Relaxed structures from a DFT study of the gas-phase reaction H2O + Si(OCH3)(OSiH3)3 → Si(OH)(OSiH3)3 + CH3OH; second reactant: a molecular model of a methoxy group, surface modeled: silica

They can include metastable forms and fragments. Learned potentials proposed many of the starting structures.

The products' complex (1 C, 14 H, 5 O and 4 Si atoms, singlet), relaxed in ωB97X-D3(BJ):
24
pbc="F F F"
O 0.453 -2.717 -0.654
H -0.113 -2.172 -1.219
H 0.062 -1.721 0.912
C 1.795 -2.598 -1.122
H 2.434 -3.156 -0.424
H 1.91 -3.033 -2.129
H 2.128 -1.545 -1.144
O -0.183 -0.872 1.327
Si -0.217 0.372 0.285
O -1.115 1.555 0.936
Si -2.272 1.605 2.109
H -3.261 0.518 1.899
H -2.949 2.921 2.006
H -1.649 1.465 3.448
O -0.875 -0.091 -1.141
Si -2.008 0.637 -2.096
H -2.221 -0.246 -3.268
H -3.281 0.797 -1.35
H -1.527 1.967 -2.544
O 1.268 0.937 -0.046
Si 2.601 1.27 0.857
H 3.447 0.053 0.961
H 2.207 1.714 2.219
H 3.365 2.343 0.178

The products' complex (1 C, 14 H, 5 O and 4 Si atoms, singlet), relaxed in ωB97X-D3(BJ):
24
pbc="F F F"
O 1.607 2.324 0.023
H 1.049 2.129 -0.744
H 1.816 0.496 0.495
C 0.844 3.106 0.94
H 1.461 3.249 1.838
H 0.6 4.096 0.519
H -0.092 2.597 1.231
O 1.46 -0.413 0.505
Si -0.068 -0.514 -0.033
O -1.146 -0.051 1.089
Si -1.31 -0.316 2.704
H -0.558 0.722 3.456
H -0.791 -1.659 3.064
H -2.75 -0.223 3.043
O -0.356 -2.052 -0.459
Si 0.601 -3.328 -0.877
H -0.272 -4.349 -1.504
H 1.251 -3.895 0.33
H 1.638 -2.894 -1.847
O -0.287 0.461 -1.33
Si -1.016 0.18 -2.784
H -2.447 -0.158 -2.588
H -0.337 -0.934 -3.492
H -0.896 1.426 -3.579
